Relaxed structures: MoIr8

Films of MoIr8 with (100) faces were cut to different thicknesses. Each has the bulk's composition, and bare surfaces. Indices refer to the conventional cell of the ordered crystal (I4/mmm). On the cubic axes of the simpler crystal in which Mo and Ir aren't told apart, (100) is of the type {110}. The in-plane lattice was held at the bulk's, and all atoms relaxed.

The (100) surface of MoIr8 (I4/mmm), 4.1 Å film, relaxed in r2SCAN:
9
Lattice="8.181 0 0 0 3.8479 0 0 0 15.7406" pbc="T T F"
Ir 0 0 6.639
Ir 2.763 0 6.618
Ir 5.418 0 6.618
Ir 1.379 1.924 7.87
Mo 4.091 1.924 7.87
Ir 6.802 1.924 7.87
Ir 0 0 9.102
Ir 2.763 0 9.122
Ir 5.418 0 9.122

The (100) surface of MoIr8 (I4/mmm), 4.1 Å film, relaxed in PBEsol:
9
Lattice="8.1467 0 0 0 3.8343 0 0 0 15.7406" pbc="T T F"
Ir 0 0 6.636
Ir 2.749 0 6.62
Ir 5.398 0 6.62
Ir 1.37 1.917 7.87
Mo 4.073 1.917 7.87
Ir 6.777 1.917 7.87
Ir 0 0 9.104
Ir 2.749 0 9.12
Ir 5.398 0 9.12

The (100) surface of MoIr8 (I4/mmm), 8.1 Å film, relaxed in r2SCAN:
18
Lattice="8.181 0 0 0 3.8479 0 0 0 19.814" pbc="T T F"
Ir 0 0 6.64
Ir 2.755 0 6.605
Ir 5.426 0 6.605
Ir 1.377 1.924 7.886
Mo 4.091 1.924 7.861
Ir 6.804 1.924 7.886
Ir 0 0 9.227
Ir 2.765 0 9.175
Ir 5.416 0 9.175
Ir 1.325 1.924 10.639
Ir 4.091 1.924 10.587
Ir 6.856 1.924 10.639
Ir 2.713 0 11.928
Ir 5.468 0 11.928
Mo 0 0 11.953
Ir 1.335 1.924 13.209
Ir 4.091 1.924 13.174
Ir 6.846 1.924 13.209

The (100) surface of MoIr8 (I4/mmm), 8.1 Å film, relaxed in PBEsol:
18
Lattice="8.1467 0 0 0 3.8343 0 0 0 19.814" pbc="T T F"
Ir 0 0 6.65
Ir 2.744 0 6.62
Ir 5.403 0 6.62
Ir 1.367 1.917 7.889
Mo 4.073 1.917 7.869
Ir 6.779 1.917 7.889
Ir 0 0 9.235
Ir 2.75 0 9.189
Ir 5.397 0 9.189
Ir 1.324 1.917 10.625
Ir 4.073 1.917 10.579
Ir 6.823 1.917 10.625
Mo 0 0 11.945
Ir 2.706 0 11.925
Ir 5.441 0 11.925
Ir 1.33 1.917 13.194
Ir 4.073 1.917 13.164
Ir 6.817 1.917 13.194

The (100) surface of MoIr8 (I4/mmm), 12.2 Å film, relaxed in r2SCAN:
27
Lattice="8.181 0 0 0 3.8479 0 0 0 23.8873" pbc="T T F"
Ir 0 0 6.637
Ir 2.767 0 6.602
Ir 5.414 0 6.602
Mo 4.091 1.924 7.85
Ir 1.378 1.924 7.854
Ir 6.803 1.924 7.854
Ir 0 0 9.219
Ir 2.759 0 9.184
Ir 5.422 0 9.184
Ir 1.332 1.924 10.627
Ir 4.091 1.924 10.577
Ir 6.849 1.924 10.627
Mo 0 0 11.944
Ir 2.716 0 11.944
Ir 5.465 0 11.944
Ir 1.332 1.924 13.26
Ir 4.091 1.924 13.31
Ir 6.849 1.924 13.26
Ir 0 0 14.669
Ir 2.759 0 14.703
Ir 5.422 0 14.703
Ir 1.378 1.924 16.033
Mo 4.091 1.924 16.038
Ir 6.803 1.924 16.033
Ir 0 0 17.25
Ir 2.767 0 17.285
Ir 5.414 0 17.285

The (100) surface of MoIr8 (I4/mmm), 12.2 Å film, relaxed in PBEsol:
27
Lattice="8.1467 0 0 0 3.8343 0 0 0 23.8873" pbc="T T F"
Ir 2.754 0 6.625
Ir 5.393 0 6.625
Ir 0 0 6.656
Ir 1.369 1.917 7.868
Mo 4.073 1.917 7.859
Ir 6.778 1.917 7.868
Ir 0 0 9.239
Ir 2.743 0 9.206
Ir 5.404 0 9.206
Ir 1.33 1.917 10.627
Ir 4.073 1.917 10.581
Ir 6.816 1.917 10.627
Mo 0 0 11.944
Ir 2.706 0 11.944
Ir 5.441 0 11.944
Ir 1.33 1.917 13.261
Ir 4.073 1.917 13.306
Ir 6.816 1.917 13.261
Ir 0 0 14.648
Ir 2.743 0 14.681
Ir 5.404 0 14.681
Ir 1.369 1.917 16.02
Mo 4.073 1.917 16.028
Ir 6.778 1.917 16.02
Ir 0 0 17.231
Ir 2.754 0 17.262
Ir 5.393 0 17.262

The (100) surface of MoIr8 (I4/mmm), 16.3 Å film, relaxed in r2SCAN:
36
Lattice="8.181 0 0 0 3.8479 0 0 0 27.9607" pbc="T T F"
Ir 0 0 6.622
Ir 2.766 0 6.591
Ir 5.415 0 6.591
Ir 1.372 1.924 7.839
Mo 4.091 1.924 7.842
Ir 6.809 1.924 7.839
Ir 0 0 9.218
Ir 2.76 0 9.175
Ir 5.421 0 9.175
Ir 1.328 1.924 10.619
Ir 4.091 1.924 10.566
Ir 6.853 1.924 10.619
Mo 0 0 11.93
Ir 2.715 0 11.915
Ir 5.466 0 11.915
Ir 1.337 1.924 13.262
Ir 4.091 1.924 13.302
Ir 6.844 1.924 13.262
Ir 0 0 14.659
Ir 2.753 0 14.698
Ir 5.428 0 14.698
Ir 1.376 1.924 16.046
Mo 4.091 1.924 16.031
Ir 6.805 1.924 16.046
Ir 2.763 0 17.342
Ir 5.418 0 17.342
Ir 0 0 17.395
Ir 4.091 1.924 18.742
Ir 1.33 1.924 18.786
Ir 6.851 1.924 18.786
Mo 0 0 20.118
Ir 2.718 0 20.121
Ir 5.463 0 20.121
Ir 4.091 1.924 21.339
Ir 1.324 1.924 21.369
Ir 6.857 1.924 21.369

The (100) surface of MoIr8 (I4/mmm), 16.3 Å film, relaxed in PBEsol:
36
Lattice="8.1467 0 0 0 3.8343 0 0 0 27.9607" pbc="T T F"
Ir 0 0 6.649
Ir 2.753 0 6.623
Ir 5.394 0 6.623
Ir 1.363 1.917 7.863
Mo 4.073 1.917 7.86
Ir 6.784 1.917 7.863
Ir 0 0 9.246
Ir 2.746 0 9.204
Ir 5.401 0 9.204
Ir 1.326 1.917 10.626
Ir 4.073 1.917 10.58
Ir 6.82 1.917 10.626
Mo 0 0 11.937
Ir 2.704 0 11.925
Ir 5.443 0 11.925
Ir 1.334 1.917 13.269
Ir 4.073 1.917 13.306
Ir 6.813 1.917 13.269
Ir 0 0 14.655
Ir 2.739 0 14.692
Ir 5.407 0 14.692
Ir 1.37 1.917 16.036
Mo 4.073 1.917 16.023
Ir 6.777 1.917 16.036
Ir 2.747 0 17.335
Ir 5.4 0 17.335
Ir 0 0 17.381
Ir 4.073 1.917 18.715
Ir 1.328 1.917 18.757
Ir 6.819 1.917 18.757
Mo 0 0 20.101
Ir 2.71 0 20.098
Ir 5.436 0 20.098
Ir 1.321 1.917 21.338
Ir 4.073 1.917 21.312
Ir 6.826 1.917 21.338
